Relaxed surfaces of YSF (P213)

Miller indices refer to the conventional cell with roughly a = 6.0 Å. A slab's termination, or an adsorbate's site, needn't be the most stable one. Unless it was free, the lattice is the bulk crystal's, which may come from another functional.

A (110) slab (12 F, 12 S and 12 Y atoms), relaxed in r2SCAN:
36
Lattice="6.0959 0 0 0 8.6209 0 0 0 27.2005" pbc="T T F"
S 5.077 6.596 7.704
S 4.288 2.626 8.165
F 2.006 5.545 8.235
Y 5.713 0.421 8.49
F 1.166 2.158 8.671
Y 0.241 4.38 8.727
Y 3.312 6.389 9.794
F 4.03 8.597 9.777
Y 2.768 1.819 10.324
F 5.004 4.965 10.385
S 1.189 8.116 10.378
S 1.863 4.301 10.971
S 4.967 2.157 11.959
F 2.015 1.464 12.519
S 4.166 7.001 12.487
Y 5.767 4.743 12.575
Y 0.283 0.017 12.968
F 1.01 6.491 13.203
F 4.058 4.285 13.998
Y 3.331 2.139 14.232
Y 2.719 6.033 14.625
F 5.063 0.691 14.682
S 1.118 3.775 14.714
S 1.919 8.619 15.242
S 4.911 6.475 16.23
S 4.237 2.66 16.822
F 1.956 5.811 16.816
Y 5.816 0.337 16.877
F 0.982 2.179 17.424
Y 0.264 4.388 17.406
Y 3.289 6.396 18.474
F 4.214 8.618 18.529
Y 2.665 1.734 18.71
F 5.054 5.231 18.965
S 1.24 8.15 19.036
S 2.029 4.18 19.496

A (111) slab (12 F, 12 S and 12 Y atoms), relaxed in r2SCAN with the first 12 atoms held:
36
Lattice="8.6209 0 0 4.3105 7.4659 0 0 0 24.6148" pbc="T T F"
S 9.183 2.164 11.169
S 5.904 5.897 11.169
S 10.776 6.871 11.169
S 4.31 2.489 12.088
Y 6.896 3.485 12.103
Y 10.776 4.23 12.103
Y 8.191 7.218 12.103
F 8.621 4.977 12.299
Y 0 0 12.806
F 2.155 0.434 13.445
F 7.168 1.65 13.445
F 3.609 5.383 13.445
S 6.11 1.014 7.601
S 2.133 1.668 7.601
S 4.688 4.785 7.601
S 8.621 4.977 8.451
Y 8.292 2.256 8.56
Y 11.142 6.053 8.56
Y 6.428 6.623 8.56
F 0 0 8.988
Y 4.31 2.489 8.956
F 3.629 0.389 10.012
F 6.47 2.948 10.012
F 2.833 4.129 10.012
S 10.162 3.289 14.789
S 6.388 4.487 14.789
S 9.312 7.156 14.789
Y 2.659 0.843 15.529
Y 6.561 1.881 15.529
Y 3.711 4.742 15.529
S 0 0 15.751
F 4.31 2.489 16.191
Y 8.621 4.977 16.318
F 7.706 3.06 17.069
F 10.739 5.144 17.069
F 7.418 6.728 17.069

A (221) slab (20 F, 20 S and 20 Y atoms), relaxed in r2SCAN with the first 24 atoms held:
60
Lattice="8.6209 0 0 4.3105 12.9314 0 0 0 26.0228" pbc="T T F"
Y 4.31 10.201 11.094
Y 10.776 6.896 11.299
F 8.621 7.669 11.284
F 11.478 11.963 11.261
Y 6.896 6.179 11.502
F 6.466 10.793 11.592
S 6.466 1.999 11.714
S 4.31 5.216 11.758
S 1.593 1.062 11.979
F 3.609 8.37 12.277
Y 3.88 2.587 12.518
S 9.183 10.401 12.995
Y 8.621 3.017 13.126
F 4.31 0.484 13.316
F 7.168 4.778 13.293
Y 10.776 12.643 13.331
Y 6.896 11.926 13.534
F 2.155 3.609 13.624
S 6.466 7.746 13.746
S 4.31 10.964 13.79
S 10.214 6.809 14.011
F 7.919 1.186 14.309
Y 3.88 8.334 14.55
S 4.873 3.217 15.027
S 2.021 3.192 7.765
S 6.008 2.525 7.898
Y 8.19 3.736 8.701
S 4.676 11.859 8.849
Y 4.175 4.272 9.101
Y 2.073 0.903 9.273
F 2.886 5.99 9.332
Y 6.769 0.344 9.418
F 8.555 1.811 9.541
F 6.492 5.109 9.474
S 8.571 12.305 9.514
S 10.741 9.133 9.797
S 6.009 8.274 10.03
F 3.631 2.531 10.312
Y 8.241 9.77 10.443
S 9.16 4.646 11.055
Y 6.515 5.55 15.241
Y 8.589 8.715 15.215
F 7.225 10.565 15.369
Y 2.612 4.672 15.473
F 10.782 9.338 15.615
F 4.309 6.25 15.678
S 1.966 0.59 15.892
S 8.613 3.836 15.904
S 10.023 12.657 15.966
F 7.77 6.933 16.321
Y 7.897 1.287 16.526
Y 4.157 1.675 17.167
S 4.85 9.377 17.216
Y 11.208 10.688 17.302
F 3.025 3.565 17.384
Y 6.781 11.257 17.385
F 6.252 2.057 17.831
S 8.84 9.696 17.924
F 12.449 12.487 17.905
F 3.438 0.05 18.491

A (302) slab (28 F, 28 S and 28 Y atoms), relaxed in r2SCAN:
84
Lattice="6.0959 0 0 0 21.9791 0 0 0 27.705" pbc="T T F"
F 1.801 19.921 7.67
F 3.643 1.134 8.199
S 4.332 16.869 8.183
Y 0.305 18.593 8.499
S 1.579 5.215 8.573
S 5.122 12.242 8.611
F 1.232 16.521 8.781
F 4.859 20.028 8.785
Y 5.758 14.726 8.916
Y 2.585 2.931 9.106
Y 2.995 21.262 9.112
F 2.038 11.341 9.348
S 0.9 0.817 9.402
S 4.448 8.422 9.809
Y 0.322 10.198 10.092
Y 5.98 6.207 10.282
F 4.081 14.627 10.278
S 4.848 3.626 10.421
F 1.3 8.174 10.488
Y 2.825 16.518 10.494
S 1.768 19.099 10.628
Y 3.355 12.421 10.688
S 1.239 14.307 10.97
F 1.943 3.103 11.21
F 5.089 11.228 11.551
S 4.16 21.888 11.578
Y 0.234 1.76 11.824
F 4.224 6.162 11.946
Y 2.944 8.005 12.05
S 4.98 17.293 11.996
S 1.973 10.665 12.317
Y 5.853 19.886 12.344
F 1.043 21.683 12.513
S 1.237 5.836 12.606
Y 3.409 4.156 12.684
F 2.06 16.645 12.731
S 4.233 13.654 13.188
F 5.113 2.798 13.405
Y 0.311 15.328 13.395
S 5.027 8.805 13.673
Y 5.831 11.371 13.723
F 4.102 19.679 13.729
S 1.979 2.185 14.032
F 1.054 13.289 13.976
Y 2.783 21.598 13.982
F 2.065 8.191 14.3
Y 3.359 17.641 14.31
S 1.185 19.315 14.517
Y 0.361 6.834 15.021
F 5.108 16.324 14.974
S 4.285 5.154 15.099
F 4.091 11.285 15.192
S 5.021 0.325 15.388
Y 2.805 13.083 15.361
Y 5.992 2.984 15.655
S 1.932 15.676 15.709
F 1.176 4.828 15.759
Y 3.282 9.229 15.881
S 1.112 11.08 16.127
F 2.041 21.741 16.154
F 4.991 7.886 16.495
S 4.287 18.661 16.735
Y 0.307 20.548 17.016
S 4.816 13.87 17.077
F 4.348 2.815 17.217
Y 5.873 16.451 17.211
S 1.8 7.364 17.283
Y 2.932 4.783 17.423
F 1.033 18.342 17.426
Y 3.37 0.792 17.613
S 1.4 2.568 17.895
S 3.948 10.172 18.303
F 5.086 21.628 18.357
Y 5.633 8.058 18.599
Y 6.043 11.706 18.593
Y 2.71 18.243 18.789
F 1.811 12.941 18.92
F 4.28 16.448 18.924
S 4.627 5.775 19.132
S 2.074 20.727 19.094
Y 3.353 14.375 19.206
F 0.595 9.856 19.506
S 1.284 16.1 19.522
F 4.848 13.048 20.035

A (201) slab (16 F, 16 S and 16 Y atoms), relaxed in r2SCAN with the first 20 atoms held:
48
Lattice="6.0959 0 0 0 13.6309 0 0 0 25.7608" pbc="T T F"
F 4.076 7.275 10.851
Y 2.744 9.134 10.972
Y 0.304 2.862 11.244
S 4.174 1.215 11.34
S 1.126 6.964 11.695
Y 3.352 5.316 11.791
Y 5.792 12.676 12.063
F 1.028 0.904 12.183
S 4.969 10.045 12.347
F 5.068 4.074 12.658
F 2.02 9.557 13.102
S 1.922 3.586 13.414
F 4.076 12.727 13.578
Y 2.744 0.955 13.698
Y 0.304 8.315 13.97
S 4.174 6.667 14.066
S 1.126 12.416 14.421
Y 3.352 10.769 14.517
Y 5.792 4.497 14.789
F 1.028 6.356 14.909
S 1.561 5.924 7.732
F 3.716 1.746 7.837
F 1.854 12.25 7.77
Y 2.619 3.676 8.4
S 4.408 9.334 8.591
Y 0.369 10.963 8.766
S 0.957 1.607 8.985
Y 3.075 0.057 9.051
Y 5.888 7.091 9.284
F 1.258 9.024 9.305
S 4.852 4.553 9.634
F 5.056 12.434 9.576
F 1.952 4.14 10.455
S 1.919 11.769 10.793
S 4.967 1.862 14.967
F 5 9.491 15.306
S 1.804 9.078 16.127
F 2.008 1.197 16.184
F 4.306 4.607 16.456
Y 2.84 6.54 16.477
Y 0.027 13.574 16.71
S 4.005 12.024 16.776
Y 3.417 2.668 16.994
S 1.36 4.297 17.17
Y 5.667 9.955 17.361
F 0.669 11.885 17.924
F 4.902 1.38 17.99
S 4.609 7.707 18.029

A (301) slab (24 F, 24 S and 24 Y atoms), relaxed in r2SCAN with the first 28 atoms held:
72
Lattice="6.0959 0 0 0 19.277 0 0 0 27.9771" pbc="T T F"
F 1.028 2.242 11.819
F 5.068 5.447 11.841
Y 5.792 0.385 11.963
S 1.126 13.955 12.407
Y 0.304 9.831 12.54
S 4.969 17.098 12.616
S 1.922 5.071 12.658
Y 3.352 12.338 12.734
S 4.174 8.214 12.868
Y 2.744 2.507 13.312
F 2.02 16.721 13.433
F 4.076 0.65 13.455
F 1.028 8.025 13.747
F 5.068 11.23 13.769
Y 5.792 6.168 13.891
S 1.126 0.461 14.334
S 4.969 3.604 14.544
Y 0.304 15.614 14.468
S 1.922 10.854 14.586
Y 3.352 18.121 14.662
S 4.174 13.997 14.795
Y 2.744 8.29 15.239
F 2.02 3.228 15.361
F 4.076 6.433 15.383
F 1.028 13.808 15.675
F 5.068 17.013 15.697
Y 5.792 11.951 15.818
S 1.126 6.244 16.262
F 1.9 18.453 7.909
S 1.645 12.325 8.582
S 0.914 2.248 8.673
S 4.463 15.736 9.005
Y 2.929 0.806 9.123
Y 0.362 17.422 9.072
F 3.756 8.239 9.345
F 1.974 5.283 9.647
Y 2.642 10.184 9.618
F 1.344 15.609 9.785
F 5.021 18.944 9.758
Y 5.992 13.64 9.975
S 0.978 8.238 10.506
Y 0.473 4.009 10.622
S 4.872 11.245 10.699
Y 3.137 6.747 10.826
S 4.154 2.452 10.932
S 1.936 18.488 10.981
Y 2.925 15.851 11.386
F 4.176 14.056 11.547
F 1.957 10.983 11.566
Y 0.233 2.155 16.291
S 4.974 9.344 16.357
S 1.893 16.672 16.505
Y 3.292 4.644 16.602
S 4.277 0.461 16.766
Y 2.82 14.154 17.188
F 4.239 12.209 17.379
F 4.958 3.461 17.556
F 2.013 8.843 17.63
Y 5.693 17.519 17.888
S 1.326 12.012 18.196
S 1.758 3.019 18.337
Y 3.403 10.413 18.26
Y 0.016 7.733 18.35
S 4.884 15.144 18.413
S 4.003 6.185 18.647
F 1.214 18.908 18.784
Y 3.113 0.767 19.205
F 4.895 9.297 19.436
Y 5.711 4.258 19.491
F 4.381 18.33 19.473
F 0.703 6.224 19.767
S 4.55 2.347 20.697

A (100) slab (8 F, 8 S and 8 Y atoms), relaxed in r2SCAN:
24
Lattice="6.0959 0 0 0 6.0959 0 0 0 26.6968" pbc="T T F"
S 0.897 4.102 7.848
F 2.101 1.114 7.9
Y 3.022 2.931 8.668
Y 0.51 0.23 9.146
F 5.077 1.957 9.519
S 4.161 5.04 9.914
S 1.963 1.942 10.877
F 1.025 5.106 10.92
Y 5.761 3.299 11.403
Y 2.785 5.744 12.225
F 4.088 4.01 12.791
S 5.008 1.094 12.93
S 1.088 4.142 13.766
F 2.008 0.962 13.906
Y 3.311 2.696 14.472
Y 0.334 0.252 15.293
F 5.071 2.058 15.776
S 4.133 4.99 15.82
S 1.935 1.992 16.783
F 1.019 5.005 17.178
Y 5.586 3.278 17.551
Y 3.073 5.979 18.029
S 5.199 1.054 18.848
F 3.995 4.161 18.797
